Relaxed point defects in PbBiVO5 (C2/m)

Each is one defect in a periodic cell, named by the atoms that it adds and removes. Nearby atoms may have rearranged, and its site needn't be the most stable one. Unless it was free, the lattice is the bulk crystal's, which may come from another functional.

One interstitial Pb atom (Bi10O50Pb11V10, charge +4), loosely relaxed in r2SCAN:
81
Lattice="-6.6575 8.3426 0.0374 3.9767 8.3426 6.5578 9.3384 2.7809 -6.6326" pbc="T T T"
O 6.777 6.972 -5.236
O 6.919 4.158 -4.963
Bi 8.886 5.424 -4.88
Bi 2.296 8.167 -4.9
O 4.537 8.509 -4.547
V 6.246 8.332 -4.299
V 6.181 2.803 -4.188
O 2.935 5.918 -4.098
O 9.236 8.339 -3.942
O 2.879 11.603 -3.928
O 6.59 8.201 -2.62
V 3.355 5.557 -2.49
O 11.519 8.281 -2.451
O 6.611 13.403 -2.542
O -0.143 10.991 -2.439
O 5.012 5.339 -2.29
V 9.717 8.309 -2.321
V 3.178 11.232 -2.263
O -1.891 8.695 -1.988
O 2.481 4.167 -1.913
Bi 0.355 8.801 -1.867
O 4.856 11.023 -1.92
O 2.45 9.78 -1.703
Bi 7.202 11.152 -1.684
Bi 7.253 5.6 -1.598
O 2.34 1.342 -1.39
O 2.733 6.852 -1.433
O 9.176 6.952 -1.413
O 9.222 9.674 -1.422
O 9.168 12.458 -1.427
O 2.545 12.496 -1.279
Pb 4.913 8.509 -0.896
Pb -2.225 5.373 -0.768
Pb 1.084 5.616 -0.765
Pb -1.846 11.182 -0.679
Pb 4.943 13.83 -0.729
Pb 11.445 11.034 -0.643
O -0.163 7.191 -0.208
O 0.045 3.955 -0.108
O 6.763 15.342 -0.082
O -0.077 1.412 0.048
O 6.608 6.904 0.019
O -0.02 9.751 0.002
O 6.716 9.771 -0.005
O 6.683 12.377 0.034
O 6.653 17.967 0.007
O -0.026 12.622 0.1
Pb 8.488 8.34 0.748
Pb 8.574 13.771 0.722
Pb 1.783 11.186 0.808
Pb -4.836 8.233 0.896
O -2.482 9.715 1.422
O 4.153 9.651 1.414
O 4.247 15.237 1.415
O -2.449 6.936 1.527
Bi -0.514 8.351 1.625
O 4.266 12.507 1.559
Bi 6.19 11.019 1.67
O 4.105 18.091 1.652
Bi -0.384 13.967 1.773
Pb 2.343 5.446 1.943
O 4.233 6.863 1.918
O 1.85 8.11 1.959
O 8.477 11.273 2.03
O -2.345 12.485 1.971
O 1.914 13.858 1.966
O -4.738 11.248 2.199
V 3.498 8.38 2.343
V 3.601 13.903 2.276
V -3.051 10.959 2.455
O 6.712 8.451 2.631
O 0.093 10.796 2.605
O 3.686 8.656 4.045
O 3.883 14.015 3.997
V 0.4 11.008 4.264
V 0.417 16.76 4.33
O 2.073 11.172 4.573
Bi 4.335 10.76 4.764
O -0.254 12.481 4.954
Bi -2.082 13.944 4.965
O -0.111 15.273 5.118

One interstitial Pb atom (Bi10O50Pb11V10, charge +2), loosely relaxed in r2SCAN:
81
Lattice="-6.6575 8.3426 0.0374 3.9767 8.3426 6.5578 9.3384 2.7809 -6.6326" pbc="T T T"
O 6.837 4.144 -5.631
O 6.806 6.915 -5.164
Bi 8.754 5.385 -5.02
Bi 2.187 8.412 -4.882
V 6.347 2.826 -4.645
O 4.521 8.41 -4.622
V 6.214 8.289 -4.31
O 2.88 11.292 -4.082
O 2.762 5.924 -3.951
O 0.147 11.372 -2.991
O 6.565 8.167 -2.644
O -0.062 5.544 -2.404
V 9.814 8.37 -2.369
V 3.106 11.16 -2.369
V 3.09 5.711 -2.297
Pb 4.417 2.82 -2.246
O 6.254 13.638 -2.183
O 4.788 5.519 -2.087
O -1.854 8.559 -2.06
O 11.503 8.347 -2.048
O 4.78 10.968 -1.997
O 2.406 1.422 -1.919
O 2.431 4.208 -1.674
Bi 7.224 5.611 -1.695
O 2.378 9.777 -1.662
Bi 7.01 11.362 -1.703
O 9.131 6.99 -1.582
O 9.175 9.74 -1.599
O 9.062 12.547 -1.616
Bi 0.578 8.268 -1.539
O 2.549 12.541 -1.503
O 2.499 7.01 -1.335
Pb 11.61 11.097 -1.066
Pb 4.905 8.424 -0.908
Pb -1.837 5.504 -0.65
Pb 4.666 14.037 -0.51
O 0.135 1.444 -0.091
O 6.744 6.971 -0.066
O 6.634 9.853 -0.051
O 6.718 18.036 -0.054
O -0.029 4.042 0.039
O 6.592 15.431 0.023
O 0.045 6.885 0.078
O 6.53 12.467 0.098
O 0.225 12.719 0.112
O 0.293 9.478 0.223
Pb 8.502 8.478 0.602
Pb -1.324 11.06 0.669
Pb 8.356 14.002 0.712
Pb 1.839 5.363 0.843
Pb -4.808 8.256 0.794
Pb 2.037 11.174 0.811
O 4.253 6.919 1.248
O 4.266 18.099 1.184
O -2.404 6.887 1.55
O 4.159 9.686 1.495
Bi 6.024 11.052 1.631
O 4.195 12.532 1.674
O 4.174 15.362 1.732
Bi -0.323 14.2 1.758
Bi -0.318 7.946 1.883
O 8.559 11.058 1.943
O -2.855 9.744 2.003
O 1.915 8.06 2.175
V 3.622 8.175 2.222
O -2.568 12.482 2.218
O 1.87 13.912 2.229
O -5.11 11.421 2.375
O 6.862 8.038 2.454
O 0.103 11.114 2.517
V 3.561 13.948 2.489
O 0.147 5.758 2.553
V -3.464 11.134 2.791
O 4.117 7.974 3.842
V 0.419 11.119 4.24
V 0.45 16.615 4.193
O 2.118 11.064 4.515
Bi 4.415 11.22 4.843
Bi -2.182 13.934 4.923
O -0.224 12.476 5.071
O -0.109 15.292 5.117

One interstitial Pb atom (Bi10O50Pb11V10, charge +3, atomic moments summing to 0.9 μB), loosely relaxed in r2SCAN:
81
Lattice="-6.6575 8.3426 0.0374 3.9767 8.3426 6.5578 9.3384 2.7809 -6.6326" pbc="T T T"
O 6.841 6.989 -5.231
O 6.9 4.155 -5.016
Bi 8.85 5.477 -4.923
Bi 2.331 8.125 -4.882
O 4.566 8.465 -4.583
O 3.006 5.826 -4.273
V 6.259 8.297 -4.253
V 6.192 2.788 -4.231
O 2.852 11.477 -3.95
O 9.227 8.145 -3.758
V 3.409 5.547 -2.629
O 6.513 8.048 -2.557
O 6.568 13.35 -2.596
O -0.133 10.964 -2.48
O 5.064 5.268 -2.32
V 3.167 11.199 -2.283
O 11.484 8.328 -2.221
V 9.695 8.283 -2.138
O -1.894 8.707 -2.077
O 2.512 4.206 -2.003
Bi 0.339 8.781 -1.886
O 4.849 10.962 -1.949
O 2.801 6.918 -1.757
Bi 7.185 11.107 -1.703
Bi 7.227 5.708 -1.612
O 2.412 9.794 -1.621
O 9.178 12.44 -1.576
O 2.588 12.526 -1.359
O 2.375 1.39 -1.318
O 9.141 9.679 -1.329
O 9.182 6.968 -1.158
Pb -2.124 5.359 -0.826
Pb 4.836 8.495 -0.832
Pb -1.832 11.266 -0.759
Pb 1.186 5.668 -0.668
Pb 11.478 11.008 -0.651
Pb 4.943 13.825 -0.71
O -0.284 7.188 -0.214
O -0.058 3.974 -0.103
O 6.791 15.347 -0.106
O -0.063 1.392 0.047
O -0.009 9.779 -0.045
O 6.663 9.771 0.019
O 6.713 12.38 -0.011
O 6.681 17.962 0.034
O 6.571 6.922 0.062
O -0.011 12.65 0.064
Pb 8.621 13.773 0.597
Pb 1.816 11.206 0.723
Pb -4.848 8.236 0.928
Pb 8.426 8.381 0.882
O -2.465 9.727 1.351
O 4.11 9.693 1.452
O 4.249 12.534 1.522
O 4.258 15.255 1.51
Bi -0.535 8.42 1.594
O 4.141 18.091 1.607
Bi 6.178 11.069 1.668
O -2.412 6.962 1.758
Bi -0.403 13.927 1.769
O 4.245 6.885 1.896
O 1.849 8.095 2.018
O 8.483 11.194 1.997
O -2.357 12.487 1.984
O 1.9 13.896 2.036
Pb 2.303 5.459 2.114
O -4.75 11.225 2.149
V 3.593 13.903 2.321
V 3.509 8.383 2.365
V -3.062 10.947 2.403
O 0.115 10.872 2.517
O 6.604 8.537 2.687
O 3.899 13.932 4.041
O 3.731 8.639 4.067
V 0.424 11.022 4.182
V 0.395 16.806 4.362
O 2.099 11.187 4.506
Bi 4.349 10.803 4.793
O -0.261 12.472 4.885
Bi -2.054 13.978 4.969
O -0.121 15.31 5.144

O in place of one V atom (Bi10O51Pb10V9, charge -1, atomic moments summing to 1.7 μB), loosely relaxed in r2SCAN:
80
Lattice="-6.6575 8.3426 0.0374 3.9767 8.3426 6.5578 9.3384 2.7809 -6.6326" pbc="T T T"
O 6.815 6.934 -5.076
O 6.894 4.136 -4.913
Bi 8.87 5.539 -4.927
O 4.505 8.403 -4.694
V 6.218 2.688 -4.299
V 6.181 8.318 -4.323
O 2.734 11.416 -4.14
O 2.753 5.862 -3.999
O 2.64 11.429 -2.787
O 6.387 8.187 -2.592
O -0.074 10.705 -2.605
O 6.495 13.953 -2.648
V 3.19 5.623 -2.352
O 4.889 5.269 -2.26
V 9.828 8.284 -2.343
O 2.556 12.681 -2.291
O 11.519 8.391 -2.072
O -1.838 8.188 -1.966
Bi 6.982 5.899 -1.753
O 9.182 9.7 -1.654
O 5.023 11.101 -1.678
Bi 7.203 11.152 -1.652
O 2.436 4.29 -1.579
Bi 0.644 8.517 -1.576
O 2.568 1.375 -1.381
O 2.813 7.022 -1.446
O 9.138 6.957 -1.437
O 9.281 12.559 -1.33
Pb 4.5 9.064 -1.025
O 2.355 9.614 -0.856
Pb 11.561 11.015 -0.852
Pb -1.773 11.23 -0.881
Pb 4.795 13.471 -0.859
Pb -1.699 5.666 -0.832
O 0.083 12.645 -0.127
O 6.64 15.262 -0.056
O 6.673 17.915 -0.097
O -0.008 1.463 0.001
O -0.007 4.122 -0.013
O 6.403 6.937 0.019
O 0.082 7.061 0.041
O 6.845 9.77 -0.032
O -0.169 9.701 0.072
O 6.743 12.413 0.055
Pb 8.462 8.206 0.743
Pb -4.827 8.258 0.654
Pb 1.774 5.536 0.771
Pb 1.76 11.064 0.809
Pb 8.474 13.84 0.789
O 4.308 9.549 1.251
O 4.118 18.087 1.312
O -2.355 12.378 1.387
O 4.123 12.492 1.43
O 4.197 15.271 1.508
O -2.411 6.916 1.581
O -2.553 9.614 1.639
Bi -0.528 13.825 1.624
Bi 6.142 16.519 1.587
Bi -0.517 8.346 1.72
Bi 6.253 10.919 1.667
O -4.797 11.199 1.943
O 4.152 6.786 1.972
O 1.87 8.365 1.998
O 8.482 11.17 2.05
O 1.827 14.016 1.991
V 3.557 8.343 2.314
V -3.119 11.09 2.289
V 3.527 13.878 2.272
O 0.147 5.405 2.611
O 6.829 8.66 2.56
O 0.042 10.933 2.715
O 3.847 8.747 3.944
O 3.863 13.781 3.951
V 0.47 16.724 4.282
V 0.485 11.112 4.358
O 2.195 11.256 4.525
Bi 4.437 11.14 4.883
Bi -2.195 13.734 4.893
O -0.302 15.328 4.936
O -0.205 12.501 5.116

O in place of one V atom (Bi10O51Pb10V9, charge -3), loosely relaxed in r2SCAN:
80
Lattice="-6.6575 8.3426 0.0374 3.9767 8.3426 6.5578 9.3384 2.7809 -6.6326" pbc="T T T"
O 6.996 7.042 -4.973
Bi 8.826 5.553 -4.894
Bi 2.234 8.515 -4.877
O 6.865 4.21 -4.837
O 4.535 8.266 -4.573
V 6.209 2.72 -4.309
V 6.235 8.452 -4.327
O 2.727 10.771 -4.295
O 2.757 5.294 -3.932
O 2.528 10.96 -2.869
O 6.548 8.753 -2.68
O -0.224 10.762 -2.595
O 6.636 13.626 -2.629
V 9.822 8.4 -2.482
V 3.09 5.522 -2.259
O 2.544 9.648 -2.256
O 11.525 8.449 -2.207
O 9.169 6.859 -2.096
O 4.758 5.455 -2.02
O -1.867 8.162 -1.969
Bi 0.444 8.436 -1.805
Bi 7.16 11.196 -1.657
O 2.477 1.325 -1.583
Bi 7.289 5.449 -1.599
O 2.439 6.99 -1.589
O 5.022 11.168 -1.638
O 9.172 9.589 -1.44
O 2.451 4.194 -1.326
O 9.33 12.512 -1.231
Pb 4.653 8.956 -1.11
Pb 4.486 13.335 -1.041
Pb 11.608 11.05 -0.938
O 2.28 12.733 -0.784
Pb -1.775 5.611 -0.74
Pb -1.834 11.17 -0.749
O -0.011 7.068 -0.077
O 0.074 9.704 -0.087
O 6.741 18 -0.112
O -0.056 1.487 0.027
O 6.916 6.843 -0.012
O 6.752 9.845 0.04
O 6.65 15.373 0.038
O 0.002 4.111 0.106
O 6.771 12.493 0.06
O -0.253 12.601 0.152
Pb 1.807 5.742 0.739
Pb 8.465 8.448 0.702
Pb -4.818 8.455 0.765
Pb 8.379 13.984 0.822
Pb 1.789 11.339 0.876
O 4.16 9.816 1.324
O -2.412 9.851 1.339
O 4.21 18.144 1.314
O -2.557 7.002 1.351
O 4.242 7.033 1.386
O 4.251 12.633 1.39
Bi -0.451 8.43 1.614
Bi 6.191 11.221 1.656
Bi -0.528 14.122 1.72
O -2.604 12.6 1.819
O 1.864 8.3 1.851
O 8.495 11.04 1.948
O 4.003 15.391 2.023
V 3.558 8.425 2.15
O -4.836 10.906 2.149
O 1.803 13.65 2.205
V -3.116 11.074 2.369
V 3.514 13.827 2.423
O 0.135 5.989 2.509
O 6.799 8.195 2.509
O 0.042 10.752 2.781
O 3.869 8.518 3.825
O 3.899 13.514 4.08
V 0.421 16.597 4.247
V 0.48 11.034 4.406
O 2.194 11.161 4.561
Bi 4.455 11.226 4.918
Bi -2.203 13.703 4.948
O -0.269 15.227 4.997
O -0.229 12.443 5.134

O in place of one V atom (Bi10O51Pb10V9, charge -5), loosely relaxed in r2SCAN:
80
Lattice="-6.6575 8.3426 0.0374 3.9767 8.3426 6.5578 9.3384 2.7809 -6.6326" pbc="T T T"
O 6.882 4.133 -5.036
O 6.755 7.006 -4.922
Bi 2.177 8.387 -4.891
Bi 8.838 5.54 -4.845
O 4.525 8.587 -4.6
V 6.239 8.516 -4.379
V 6.266 2.728 -4.264
O 2.707 10.9 -4.238
O 2.85 12.17 -3.512
O 6.637 8.808 -2.746
O 6.564 14.247 -2.621
V 9.85 8.338 -2.48
O -0.055 11.023 -2.533
V 3.132 5.485 -2.381
O 11.553 8.44 -2.269
O 4.795 5.371 -2.106
O 9.261 6.769 -2.12
O -1.894 8.138 -2.058
O 2.581 7.066 -1.999
O 2.504 1.405 -1.736
Bi 7.131 10.957 -1.653
Bi 7.364 5.301 -1.636
Bi 0.661 8.629 -1.626
O 4.984 10.987 -1.631
O 9.191 9.482 -1.382
O 2.416 4.291 -1.329
O 9.303 12.515 -1.276
Pb 4.442 13.169 -1.167
Pb 4.474 8.833 -1.016
Pb -1.699 5.779 -0.911
Pb 11.631 11.109 -0.875
O 2.333 9.593 -0.822
Pb -1.888 11.215 -0.764
O 2.324 12.745 -0.637
O 6.929 6.78 -0.094
O 0.152 7.126 -0.082
O 6.596 17.947 -0.067
O 0.005 1.539 0.022
O -0.049 4.207 -0.022
O -0.293 9.7 0.021
O 6.781 12.372 0.022
O -0.206 12.539 0.038
O 6.805 9.742 0.078
O 6.722 15.354 0.072
Pb 8.427 13.85 0.729
Pb 1.76 5.555 0.79
Pb -4.948 8.302 0.85
Pb 8.467 8.308 0.78
Pb 1.865 11.1 0.844
O -2.387 6.958 1.215
O 4.208 9.676 1.414
O -2.422 12.49 1.437
O 4.231 12.462 1.38
O 4.211 6.909 1.493
O 4.187 18.039 1.485
Bi -0.464 14.026 1.621
O 4.244 15.264 1.649
Bi -0.512 8.352 1.671
Bi 6.217 11.155 1.676
O -2.691 9.723 1.776
O 1.791 3.173 2.015
O 1.855 8.291 2.044
O 8.541 11.022 2.072
O 1.893 13.867 2.19
V 3.558 8.316 2.263
V 3.606 13.819 2.286
V -3.168 11.26 2.362
O 0.102 5.948 2.527
O 6.738 8.095 2.489
O 6.78 13.447 2.531
O -0.085 10.765 2.783
O 3.9 8.405 3.935
O 4.012 13.622 3.945
V 0.393 16.599 4.228
V 0.472 11.028 4.355
O 2.204 11.085 4.427
Bi 4.45 11.273 4.898
Bi -2.198 13.668 4.929
O -0.171 12.458 5.106
O -0.293 15.29 5.103

O in place of one V atom (Bi10O51Pb10V9, charge -2, atomic moments summing to 0.9 μB), loosely relaxed in r2SCAN:
80
Lattice="-6.6575 8.3426 0.0374 3.9767 8.3426 6.5578 9.3384 2.7809 -6.6326" pbc="T T T"
O 6.834 6.976 -5.3
Bi 2.207 8.177 -4.953
Bi 8.863 5.593 -4.95
O 6.87 4.216 -4.785
O 4.533 8.396 -4.549
V 6.251 8.307 -4.396
V 6.207 2.733 -4.26
O 2.703 11.432 -4.141
O 2.757 5.882 -3.999
O 2.637 11.439 -2.787
O 6.675 8.124 -2.745
O -0.104 10.722 -2.573
O 6.479 14.024 -2.622
V 9.82 8.284 -2.366
V 3.126 5.611 -2.342
O 2.555 12.694 -2.286
O 4.842 5.43 -2.134
O 11.508 8.403 -2.068
O -1.883 8.178 -1.978
Bi 7.018 5.881 -1.755
O 2.467 4.178 -1.681
O 9.201 9.723 -1.719
O 5.029 11.183 -1.629
Bi 7.169 11.196 -1.646
Bi 0.614 8.516 -1.549
O 2.558 6.926 -1.41
O 9.134 6.969 -1.437
O 2.531 1.334 -1.325
O 9.329 12.583 -1.221
Pb 4.468 8.997 -1.106
Pb -1.699 5.653 -0.869
O 2.283 9.627 -0.862
Pb 11.555 10.954 -0.881
Pb -1.781 11.242 -0.856
Pb 4.753 13.44 -0.886
O 0.036 4.12 -0.057
O 0.076 12.619 -0.123
O 6.689 17.917 -0.083
O -0.06 1.469 0.003
O 6.546 6.928 0.036
O 6.91 9.812 -0.014
O 6.712 15.283 -0.03
O 0.058 7.048 0.057
O -0.252 9.677 0.103
O 6.749 12.448 0.078
Pb -4.838 8.289 0.688
Pb 1.77 5.587 0.76
Pb 8.468 8.219 0.755
Pb 1.761 10.997 0.812
Pb 8.492 13.826 0.826
O 4.286 9.576 1.264
O 4.131 18.166 1.321
O -2.345 12.343 1.399
O 4.107 12.511 1.4
O -2.438 6.94 1.469
O 4.223 15.295 1.527
Bi -0.485 13.82 1.611
Bi -0.55 8.337 1.749
O -2.587 9.584 1.737
Bi 6.232 10.933 1.666
O 4.215 6.788 1.874
O 1.894 8.302 1.973
O -4.811 11.176 1.957
O 1.841 14.054 2.041
O 8.47 11.231 2.092
V 3.584 8.325 2.28
V -3.135 11.094 2.32
V 3.547 13.893 2.271
O 0.167 5.385 2.578
O 6.8 8.67 2.568
O 0.005 10.773 2.765
O 3.865 8.678 3.931
O 3.917 13.756 3.935
V 0.431 16.709 4.287
V 0.49 11.08 4.37
O 2.203 11.262 4.47
Bi 4.438 11.106 4.859
Bi -2.19 13.718 4.888
O -0.313 15.296 4.926
O -0.204 12.51 5.035

O in place of one Bi atom (Bi9O51Pb10V10, charge -1), loosely relaxed in r2SCAN:
80
Lattice="-6.6575 8.3426 0.0374 3.9767 8.3426 6.5578 9.3384 2.7809 -6.6326" pbc="T T T"
O 6.866 6.905 -5.254
Bi 2.157 8.238 -4.958
Bi 8.829 5.646 -4.921
O 6.824 4.165 -4.74
O 4.518 8.202 -4.742
V 6.204 8.259 -4.394
V 6.193 2.671 -4.214
O 2.799 10.6 -4.032
O 6.452 8.065 -2.707
O 6.51 14.119 -2.634
O -0.162 10.729 -2.508
V 3.15 5.51 -2.356
V 9.81 8.219 -2.381
V 2.98 11.075 -2.373
O 4.836 5.269 -2.066
O 11.513 8.226 -2.124
O 4.637 11.132 -1.986
O 2.353 12.624 -2.033
O -1.825 8.197 -1.878
O 2.674 7.053 -1.809
O 9.271 9.687 -1.761
O 2.506 1.407 -1.73
Bi 7.086 5.755 -1.72
Bi 0.466 8.453 -1.588
O 2.381 4.29 -1.437
O 9.1 6.977 -1.386
O 2.342 9.875 -1.273
O 9.775 12.652 -1.23
Pb 4.825 8.76 -0.972
Pb 4.842 13.625 -0.967
Pb -1.696 5.658 -0.861
Pb 11.433 10.864 -0.887
O 7.22 11.159 -0.741
Pb -1.804 11.277 -0.723
O 6.526 7.064 -0.05
O 6.601 15.163 -0.05
O 6.691 17.81 -0.069
O -0.117 1.427 0.045
O 0.004 4.091 -0.002
O 6.642 10.065 0.007
O 6.745 12.329 -0.019
O 0.027 12.728 -0.002
O 0.032 7.084 0.087
O -0.11 9.717 0.115
Pb 8.531 8.485 0.623
Pb 8.675 13.88 0.693
Pb 1.736 5.569 0.777
Pb -4.965 8.203 0.792
Pb 1.664 11.16 0.885
O 4.062 15.339 1.327
O 4.318 9.738 1.426
O 4.188 18.073 1.424
O -2.485 6.908 1.548
O -2.485 12.483 1.475
O 4.289 12.587 1.467
O -2.49 9.714 1.589
Bi -0.488 14.178 1.692
O 4.128 6.961 1.802
Bi -0.596 8.434 1.819
O 1.841 8.54 1.881
Bi 6.147 11.352 1.914
O 8.475 10.993 2.027
O -4.837 11.103 2.008
O 1.832 13.867 1.986
V 3.527 13.98 2.225
V 3.507 8.486 2.289
V -3.142 11.139 2.31
O 6.909 8.066 2.51
O 6.801 13.562 2.505
O 0.099 5.229 2.568
O 0.069 10.793 2.724
O 3.921 14.184 3.873
O 3.699 8.777 3.984
V 0.625 11.159 4.32
O 2.288 11.608 4.255
V 0.479 16.62 4.256
Bi 4.416 10.984 4.915
Bi -2.211 13.599 4.885
O -0.209 12.448 5.137
O -0.278 15.325 5.063

O in place of one Pb atom (Bi10O51Pb9V10, charge -2), loosely relaxed in r2SCAN:
80
Lattice="-6.6575 8.3426 0.0374 3.9767 8.3426 6.5578 9.3384 2.7809 -6.6326" pbc="T T T"
O 6.833 4.101 -5.106
Bi 9.012 5.228 -5.092
Bi 2.33 8.467 -4.973
O 7.004 6.956 -4.948
O 4.58 8.112 -4.653
O 2.985 11.328 -4.67
V 6.273 8.386 -4.399
V 6.215 2.731 -4.278
O 2.957 5.166 -4.017
O 2.202 11.171 -3.465
O 6.588 8.696 -2.743
O 6.479 13.768 -2.564
O -0.317 11.191 -2.511
V 3.194 5.589 -2.372
V 9.762 8.334 -2.439
O 2.406 1.473 -2.006
O 4.884 5.781 -2.025
O 9.027 6.868 -1.971
O 2.479 7.086 -1.974
O 11.43 8.139 -2.049
O 4.758 11.178 -1.953
O -1.856 8.368 -1.892
V 3.07 11.138 -1.909
Bi 7.171 5.34 -1.722
Bi 0.478 8.417 -1.663
Bi 7.164 11.139 -1.691
O 9.176 12.493 -1.579
O 9.119 9.648 -1.5
O 2.536 4.339 -1.38
O 2.52 9.751 -1.076
Pb 4.97 8.235 -0.987
O 2.472 12.486 -1.022
Pb 11.639 11.072 -0.89
Pb -1.769 5.592 -0.779
Pb 4.929 14.026 -0.761
Pb -1.873 10.996 -0.64
O -0.044 1.498 -0.356
O 6.792 6.846 -0.176
O 6.593 17.939 -0.173
O 0.097 7.03 -0.074
O 0.032 4.094 -0.027
O -0.067 9.658 0.049
O 6.619 9.812 -0.037
O 6.707 12.463 -0.038
O 6.714 15.354 0.004
O -0.124 12.565 0.068
Pb 8.508 8.453 0.674
Pb 8.552 13.995 0.731
Pb 1.833 5.38 0.818
O 4.239 7.117 1.149
Pb 1.712 11.1 1.081
O -2.419 6.9 1.256
O -2.478 9.812 1.54
O 4.25 15.302 1.487
O 4.268 12.538 1.551
Bi -0.451 14.058 1.643
O 4.262 18.032 1.625
Bi -0.522 8.191 1.653
Bi 6.24 11.21 1.672
O 8.533 10.882 1.832
O -2.461 12.608 1.762
O 1.828 8.487 1.894
O 1.856 13.841 1.945
O 1.836 3.041 1.961
O 4.234 9.796 1.986
V 3.512 8.281 2.222
V 3.557 13.935 2.264
O 6.947 8.081 2.439
V -3.129 11.15 2.381
O 0.198 5.932 2.525
O -0.071 11.27 2.677
O 3.721 7.743 3.842
O 3.864 13.99 3.949
V 0.44 16.656 4.186
V 0.434 11.142 4.298
O 2.159 11.17 4.325
Bi 4.473 11.284 4.739
Bi -2.156 13.927 4.846
O -0.26 15.274 4.908
O -0.14 12.474 5.24

O in place of one Pb atom (Bi10O51Pb9V10, charge -1, atomic moments summing to 0.9 μB), loosely relaxed in r2SCAN:
80
Lattice="-6.6575 8.3426 0.0374 3.9767 8.3426 6.5578 9.3384 2.7809 -6.6326" pbc="T T T"
O 7.036 3.994 -5.065
Bi 8.934 5.505 -5.052
Bi 2.255 8.24 -4.954
O 6.987 6.862 -4.837
O 4.583 8.111 -4.728
V 6.249 8.342 -4.367
V 6.233 2.711 -4.228
O 2.934 5.281 -4.049
O 3.367 11.743 -4.022
O 2.542 10.658 -3.867
O 6.468 8.67 -2.7
O 6.472 13.624 -2.644
O -0.214 11.206 -2.49
V 3.147 5.619 -2.375
V 9.772 8.355 -2.42
O 11.441 8.129 -2.054
V 3.155 11.145 -2.112
O 2.435 1.523 -1.979
O 4.822 5.775 -1.962
O 9.006 6.906 -1.949
O 2.437 7.107 -1.937
O -1.885 8.297 -1.873
Bi 7.092 5.45 -1.746
Bi 0.487 8.496 -1.71
O 4.794 11.074 -1.723
Bi 7.204 11.12 -1.691
O 9.145 12.497 -1.573
O 9.136 9.655 -1.464
O 2.467 4.355 -1.42
O 2.465 12.505 -1.401
O 2.429 9.799 -1.301
Pb -1.842 5.761 -0.866
Pb 4.941 13.978 -0.85
Pb 4.936 8.332 -0.838
Pb 11.586 11.177 -0.8
Pb -1.89 11.083 -0.622
O -0.051 1.563 -0.179
O 6.741 6.887 -0.128
O 0.097 7.072 -0.101
O 6.75 15.311 -0.078
O -0.051 4.189 -0.004
O -0.069 9.687 0.026
O 6.675 9.821 0.023
O 6.741 12.465 -0.041
O -0.047 12.595 0.033
O 6.457 17.926 -0.034
Pb 8.547 13.951 0.645
Pb 8.478 8.399 0.72
Pb 1.82 5.49 0.785
Pb 1.725 11.073 0.932
O -2.385 6.825 1.302
O 4.221 7.043 1.302
O -2.591 9.787 1.422
O 4.235 12.484 1.415
O 4.27 15.23 1.43
Bi -0.51 8.222 1.639
Bi 6.239 11.242 1.684
O -2.399 12.522 1.676
Bi -0.447 14.011 1.664
O 4.18 17.906 1.829
O 1.83 8.46 1.851
O 4.25 9.76 1.876
O 8.551 11.03 1.867
O 1.863 13.844 1.902
O 1.811 3.143 1.961
V 3.563 13.856 2.205
V 3.505 8.291 2.272
V -3.164 11.118 2.319
O 0.191 5.959 2.546
O 6.903 8.06 2.498
O 0.017 11.121 2.585
O 3.709 7.881 3.938
O 3.87 13.81 3.884
V 0.455 11.099 4.235
V 0.408 16.68 4.234
O 2.172 11.04 4.358
Bi 4.447 11.282 4.809
Bi -2.204 14.064 4.899
O -0.303 15.339 5.032
O -0.116 12.482 5.08

O in place of one Pb atom (Bi10O51Pb9V10, charge -3, atomic moments summing to 0.9 μB), loosely relaxed in r2SCAN:
80
Lattice="-6.6575 8.3426 0.0374 3.9767 8.3426 6.5578 9.3384 2.7809 -6.6326" pbc="T T T"
O 7.053 4.043 -5.067
Bi 8.979 5.506 -4.976
Bi 2.26 8.31 -4.964
O 4.525 8.087 -4.814
O 6.912 6.881 -4.601
V 6.179 8.388 -4.366
V 6.262 2.732 -4.28
O 3.111 12.118 -3.628
O 2.622 10.045 -3.481
O 6.336 8.861 -2.72
O 6.344 13.446 -2.691
V 9.805 8.353 -2.465
O -0.096 11.078 -2.532
V 3.162 5.584 -2.402
O 2.42 1.543 -2.077
O 4.847 5.549 -2.117
O 11.484 8.145 -2.126
V 3.119 11.17 -2.112
O 9.044 6.923 -1.881
O 2.584 7.115 -1.885
O -1.88 8.397 -1.916
Bi 7.198 5.386 -1.723
Bi 0.703 8.62 -1.707
O 4.762 11.059 -1.652
Bi 7.134 11.192 -1.706
O 9.181 9.684 -1.567
O 2.446 4.34 -1.43
O 9.127 12.512 -1.354
O 2.372 12.431 -1.107
O 2.454 9.792 -1.004
Pb -1.753 5.86 -0.917
Pb 4.878 8.467 -0.841
Pb -1.855 11.06 -0.776
Pb 11.687 11.198 -0.788
Pb 4.891 13.98 -0.846
O 6.768 6.87 -0.168
O 6.752 15.296 -0.176
O 0.029 1.586 -0.13
O -0.084 4.248 -0.063
O 0.133 7.149 -0.137
O 6.566 17.948 -0.053
O -0.078 9.746 0.003
O 6.713 9.851 -0.002
O 6.66 12.484 -0.019
O -0.151 12.598 0.058
Pb 8.513 8.393 0.599
Pb 1.778 5.532 0.74
Pb 8.492 13.958 0.723
Pb 1.772 11.129 0.927
O -2.391 6.788 1.246
O 4.192 6.991 1.306
O -2.549 9.811 1.304
O 4.122 15.202 1.338
O 4.212 12.452 1.46
Bi -0.529 8.338 1.59
O 4.142 17.978 1.586
O 4.261 9.713 1.671
Bi 6.209 11.21 1.681
Bi -0.465 14.077 1.652
O 1.875 3.184 1.791
O 1.82 8.392 1.897
O 8.555 11.163 1.946
O -2.319 12.531 1.911
O 1.827 13.735 2.015
V 3.508 8.287 2.237
V 3.537 13.846 2.214
V -3.155 11.092 2.277
O 6.959 8.083 2.417
O 0.182 5.831 2.497
O 6.81 13.653 2.486
O -0.056 10.714 2.679
O 3.784 8.003 3.906
O 3.939 13.885 3.874
V 0.432 16.708 4.165
V 0.423 11.002 4.284
O 2.149 10.967 4.401
Bi 4.429 11.312 4.83
O -0.169 12.483 4.921
Bi -2.148 14.016 4.876
O -0.265 15.359 4.961
